Relaxed structures from a DFT study of C at the (10-12)[1-210] symmetric tilt grain boundary in hcp Ru

They can include metastable forms and reference structures, such as a clean host or a free molecule. Learned potentials proposed many of the starting structures, and made any amorphous part.

A bicrystal and its third vector (CRu128), relaxed in r2SCAN:
129
Lattice="5.4082 6.3328 0.0034 -5.4082 6.3328 0.0034 0 0.0136 25.4507" pbc="T T T"
Ru 0.001 1.255 0.001
Ru 0 3.846 0
Ru -4.055 5.695 1.307
Ru -1.351 5.697 1.305
Ru 1.353 5.697 1.306
Ru 4.056 5.697 1.305
Ru -1.351 2.966 1.949
Ru 1.353 2.962 1.951
Ru -1.352 9.298 1.953
Ru 1.353 9.299 1.951
Ru 0.001 0.967 2.923
Ru -2.703 7.3 2.923
Ru 0.003 7.301 2.919
Ru 2.703 7.301 2.919
Ru -2.704 4.722 3.441
Ru 0.001 4.72 3.443
Ru 2.704 4.72 3.439
Ru 0.002 11.055 3.444
Ru -1.353 2.734 4.529
Ru 1.353 2.735 4.53
Ru -1.349 9.067 4.533
Ru 1.353 9.069 4.532
Ru -4.055 6.475 5.029
Ru -1.351 6.475 5.02
Ru 1.353 6.479 5.021
Ru 4.057 6.475 5.02
Ru -2.703 4.458 6.078
Ru -0.002 4.461 6.071
Ru 2.709 4.461 6.068
Ru 0.001 10.791 6.081
Ru -0.001 1.86 6.617
Ru -2.701 8.193 6.617
Ru 0.002 8.19 6.625
Ru 2.704 8.191 6.625
Ru -4.055 6.185 7.673
Ru -1.351 6.19 7.656
Ru 1.353 6.186 7.665
Ru 4.058 6.19 7.656
Ru 1.353 3.586 8.137
Ru -1.348 3.604 8.168
Ru -1.353 9.937 8.172
Ru 1.353 9.932 8.172
Ru -0.006 1.592 9.252
Ru -2.695 7.925 9.252
Ru -0.007 7.947 9.26
Ru 2.714 7.947 9.26
Ru -2.685 5.361 9.786
Ru -0.006 5.356 9.761
Ru 2.713 5.356 9.759
Ru -0.017 11.694 9.789
Ru 1.353 3.251 10.698
Ru -1.368 3.348 10.758
Ru -1.334 9.681 10.761
Ru 1.353 9.742 10.761
Ru -4.055 6.966 11.405
Ru -1.361 6.989 11.414
Ru 4.068 6.989 11.414
Ru 1.353 7.067 11.381
C 1.353 5.084 11.496
Ru -0.003 2.482 12.74
Ru -2.695 5.093 12.717
Ru -2.698 8.815 12.74
Ru 0.003 8.84 12.733
Ru 2.703 8.84 12.732
Ru -0.006 11.426 12.724
Ru -0.059 5.08 12.928
Ru 2.765 5.079 12.924
Ru -4.055 6.982 14.049
Ru -1.362 7.018 14.064
Ru 4.068 7.018 14.064
Ru 1.353 7.061 14.115
Ru -1.345 3.387 14.707
Ru 1.353 3.365 14.706
Ru -1.356 9.72 14.71
Ru 1.353 9.72 14.704
Ru -2.702 5.383 15.667
Ru 0.004 5.375 15.67
Ru 2.703 5.375 15.667
Ru 0 11.715 15.669
Ru 0 1.624 16.197
Ru -2.702 7.957 16.197
Ru 0.002 7.961 16.212
Ru 2.705 7.961 16.212
Ru -1.35 3.62 17.279
Ru 1.353 3.623 17.285
Ru -1.352 9.953 17.282
Ru 1.353 9.957 17.292
Ru -4.055 6.207 17.772
Ru -1.352 6.211 17.777
Ru 1.353 6.217 17.793
Ru 4.058 6.211 17.777
Ru 0.003 1.891 18.831
Ru -2.705 8.223 18.831
Ru -0.002 8.22 18.833
Ru 2.708 8.22 18.833
Ru -2.704 4.485 19.368
Ru 0.003 4.489 19.374
Ru 2.704 4.489 19.37
Ru 0.002 10.818 19.371
Ru -4.055 6.506 20.432
Ru -1.352 6.5 20.425
Ru 1.353 6.501 20.43
Ru 4.058 6.5 20.425
Ru -1.351 2.76 20.916
Ru 1.353 2.759 20.919
Ru -1.351 9.093 20.919
Ru 1.353 9.092 20.92
Ru -2.703 4.748 22.003
Ru 2.706 4.75 22.004
Ru 0 4.75 22.007
Ru 0.001 11.081 22.006
Ru 0.002 0.996 22.53
Ru -2.704 7.328 22.53
Ru 0 7.328 22.529
Ru 2.706 7.328 22.529
Ru -1.351 2.99 23.495
Ru 1.353 2.993 23.499
Ru -1.351 9.323 23.499
Ru 1.353 9.324 23.499
Ru -4.055 5.725 24.139
Ru -1.352 5.723 24.138
Ru 1.353 5.722 24.139
Ru 4.058 5.723 24.138
Ru -2.703 3.86 25.447
Ru 2.706 3.86 25.448
Ru -2.703 7.602 25.451
Ru 0.001 7.602 25.451
Ru 2.705 7.602 25.45
Ru 0.001 10.192 25.45
